Relaxed crystal structures

MnFeF5 (P21/c), relaxed in r2SCAN+U:
{"group": "P2_1/c", "cell": {"a": 5.305, "b": 19.631, "c": 7.477, "beta": 109.96}, "sites": [["Fe", "2a", 0, 0, 0], ["Fe", "2c", 0, 0, 0.5], ["Fe", "4e", 0.7978, 0.2536, 0.2127], ["Mn", "4e", 0.4247, 0.1343, 0.3592], ["Mn", "4e", 0.3692, 0.1182, 0.8561], ["F", "4e", 0.7472, 0.223, 0.4481], ["F", "4e", 0.5504, 0.1779, 0.1122], ["F", "4e", 0.4957, 0.3175, 0.1715], ["F", "4e", 0.1034, 0.1977, 0.2584], ["F", "4e", 0.0247, 0.3291, 0.3057], ["F", "4e", 0.0808, 0.0243, 0.7702], ["F", "4e", 0.2425, 0.0746, 0.1056], ["F", "4e", 0.2738, 0.0666, 0.5147], ["F", "4e", 0.6973, 0.0594, 0.9258], ["F", "4e", 0.7501, 0.0732, 0.4281]]}

MnFeF5 (Immm), relaxed in r2SCAN+U:
{"group": "Immm", "cell": {"a": 3.792, "b": 6.433, "c": 7.818}, "sites": [["Mn", "2a", 0, 0, 0], ["Fe", "2c", 0.5, 0.5, 0], ["F", "2d", 0.5, 0, 0.5], ["F", "4h", 0, 0.3035, 0.5], ["F", "4i", 0, 0, 0.2544]]}

MnRuF5 (P-1), relaxed in r2SCAN+U:
{"group": "P-1", "cell": {"a": 5.368, "b": 5.486, "c": 7.499, "alpha": 69.86, "beta": 70.01, "gamma": 72.33}, "sites": [["Mn", "2i", 0.4637, 0.5341, 0.2482], ["Ru", "1a", 0, 0, 0], ["Ru", "1b", 0, 0, 0.5], ["F", "2i", 0.0939, 0.8557, 0.2634], ["F", "2i", 0.2258, 0.2635, 0.3486], ["F", "2i", 0.2821, 0.6759, 0.966], ["F", "2i", 0.2913, 0.2003, 0.8817], ["F", "2i", 0.3224, 0.7098, 0.536]]}

Mn2Fe3F13 (Cmmm), relaxed in r2SCAN+U:
{"group": "Cmmm", "cell": {"a": 7.54, "b": 33.008, "c": 3.88}, "sites": [["Fe", "4e", 0.25, 0.25, 0], ["Fe", "8p", 0.2511, 0.0569, 0], ["Mn", "4i", 0, 0.1471, 0], ["Mn", "4i", 0, 0.3405, 0], ["F", "4i", 0, 0.0718, 0], ["F", "4i", 0, 0.4551, 0], ["F", "4i", 0, 0.2649, 0], ["F", "8p", 0.2934, 0.1141, 0], ["F", "8p", 0.2039, 0.193, 0], ["F", "4g", 0.1916, 0, 0], ["F", "4f", 0.25, 0.25, 0.5], ["F", "8q", 0.25, 0.0558, 0.5], ["F", "4j", 0, 0.1382, 0.5], ["F", "4j", 0, 0.3318, 0.5]]}
